Relaxed surfaces of TaCoNi2 (Amm2)

Miller indices refer to the conventional cell with roughly a = 4.1 Å, b = 5.2 Å, c = 8.8 Å. A slab's termination, or an adsorbate's site, needn't be the most stable one. Unless it was free, the lattice is the bulk crystal's, which may come from another functional.

A (100) slab (4 Co, 8 Ni and 4 Ta atoms), relaxed in RPBE with the first 8 atoms held:
16
Lattice="5.2015 0 0 -2.5284 4.5456 0 0 0 21.228" pbc="T T F"
Ni 1.303 2.293 6.209
Ta 5.189 0.007 6.284
Co -1.249 2.302 6.258
Co 0.054 4.518 6.258
Ni 1.318 0.825 8.309
Ni 3.83 0.807 8.309
Ni 2.593 2.993 8.309
Ta -0.029 3.076 8.309
Co 2.581 0.076 10.435
Ni 1.355 2.262 10.422
Co 3.861 2.253 10.435
Ta 5.187 0.008 10.471
Ta -0.033 3.078 12.343
Ni 3.882 0.776 12.537
Ni 1.237 0.785 12.55
Ni 2.589 3.083 12.55

A (100) slab (4 Co, 8 Ni and 4 Ta atoms), relaxed in RPBE with the first 8 atoms held:
16
Lattice="5.2015 0 0 -2.5284 4.5456 0 0 0 21.228" pbc="T T F"
Ni 1.232 0.785 6.207
Ni 3.885 0.774 6.223
Ni 2.586 3.087 6.207
Ta -0.04 3.082 6.39
Ta 5.2 0.001 8.309
Co 2.583 0.081 8.309
Co 3.858 2.249 8.309
Ni 1.34 2.271 8.309
Ni 1.312 0.825 10.44
Ni 3.826 0.809 10.437
Ni 2.59 2.998 10.44
Ta -0.023 3.072 10.45
Ta 5.185 0.01 12.461
Co -1.253 2.303 12.49
Ni 1.301 2.293 12.543
Co 0.051 4.521 12.49

A (100) slab with H added as an adsorbate (4 Co, 1 H, 8 Ni and 4 Ta atoms), relaxed in RPBE with the first 8 atoms held:
17
Lattice="5.2015 0 0 -2.5284 4.5456 0 0 0 21.228" pbc="T T F"
Ni 1.232 0.785 6.207
Ni 3.885 0.774 6.223
Ni 2.586 3.087 6.207
Ta -0.04 3.082 6.39
Ta 5.2 0.001 8.309
Co 2.583 0.081 8.309
Co 3.858 2.249 8.309
Ni 1.34 2.271 8.309
Ni 1.309 0.823 10.44
Ni 3.817 0.814 10.446
Ni 2.59 3.002 10.44
Ta -0.027 3.074 10.443
Ta 5.178 0.014 12.44
Co -1.249 2.285 12.503
Ni 1.321 2.282 12.518
Co 0.069 4.527 12.503
H -0.953 3.619 13.517

A (100) slab with H added as an adsorbate (4 Co, 1 H, 8 Ni and 4 Ta atoms), relaxed in RPBE with the first 8 atoms held:
17
Lattice="5.2015 0 0 -2.5284 4.5456 0 0 0 21.228" pbc="T T F"
Ni 1.232 0.785 6.207
Ni 3.885 0.774 6.223
Ni 2.586 3.087 6.207
Ta -0.04 3.082 6.39
Ta 5.2 0.001 8.309
Co 2.583 0.081 8.309
Co 3.858 2.249 8.309
Ni 1.34 2.271 8.309
Ni 1.313 0.83 10.446
Ni 3.83 0.806 10.443
Ni 2.586 2.994 10.446
Ta -0.03 3.076 10.429
Ta 5.188 0.008 12.426
Co -1.242 2.3 12.503
Co 0.059 4.513 12.503
Ni 1.316 2.285 12.563
H -0.011 3.065 13.433

A (100) slab with H added as an adsorbate (4 Co, 1 H, 8 Ni and 4 Ta atoms), relaxed in RPBE with the first 8 atoms held:
17
Lattice="5.2015 0 0 -2.5284 4.5456 0 0 0 21.228" pbc="T T F"
Ni 1.232 0.785 6.207
Ni 3.885 0.774 6.223
Ni 2.586 3.087 6.207
Ta -0.04 3.082 6.39
Ta 5.2 0.001 8.309
Co 2.583 0.081 8.309
Co 3.858 2.249 8.309
Ni 1.34 2.271 8.309
Ni 3.831 0.8 10.437
Ni 2.585 2.999 10.44
Ta -0.029 3.073 10.436
Ni 1.325 0.835 10.455
Ta 2.654 4.545 12.445
Co -1.263 2.288 12.469
Co 0.04 4.526 12.503
Ni 1.3 2.261 12.562
H 1.031 3.638 13.531

A (100) slab with N added as an adsorbate (4 Co, 1 N, 8 Ni and 4 Ta atoms), relaxed in RPBE with the first 8 atoms held:
17
Lattice="5.2015 0 0 -2.5284 4.5456 0 0 0 21.228" pbc="T T F"
Ni 1.232 0.785 6.207
Ni 3.885 0.774 6.223
Ni 2.586 3.087 6.207
Ta -0.04 3.082 6.39
Ta 5.2 0.001 8.309
Co 2.583 0.081 8.309
Co 3.858 2.249 8.309
Ni 1.34 2.271 8.309
Ni 1.288 0.806 10.445
Ni 3.784 0.834 10.432
Ni 2.595 3.028 10.445
Ta -0.013 3.066 10.411
Ta 5.111 0.053 12.54
Ni 1.326 2.278 12.47
Co 2.593 0.012 12.577
Co 3.923 2.274 12.576
N -1.161 3.74 13.606

A (100) slab with N added as an adsorbate (4 Co, 1 N, 8 Ni and 4 Ta atoms), relaxed in RPBE with the first 8 atoms held:
17
Lattice="5.2015 0 0 -2.5284 4.5456 0 0 0 21.228" pbc="T T F"
Ni 1.232 0.785 6.207
Ni 3.885 0.774 6.223
Ni 2.586 3.087 6.207
Ta -0.04 3.082 6.39
Ta 5.2 0.001 8.309
Co 2.583 0.081 8.309
Co 3.858 2.249 8.309
Ni 1.34 2.271 8.309
Ni 1.321 0.824 10.437
Ni 3.845 0.798 10.425
Ni 2.595 2.991 10.437
Ta -0.023 3.072 10.432
Ta 5.171 0.018 12.525
Ni 1.234 2.333 12.466
Co 2.454 0.071 12.566
Co 3.804 2.367 12.566
N 3.724 0.869 13.565
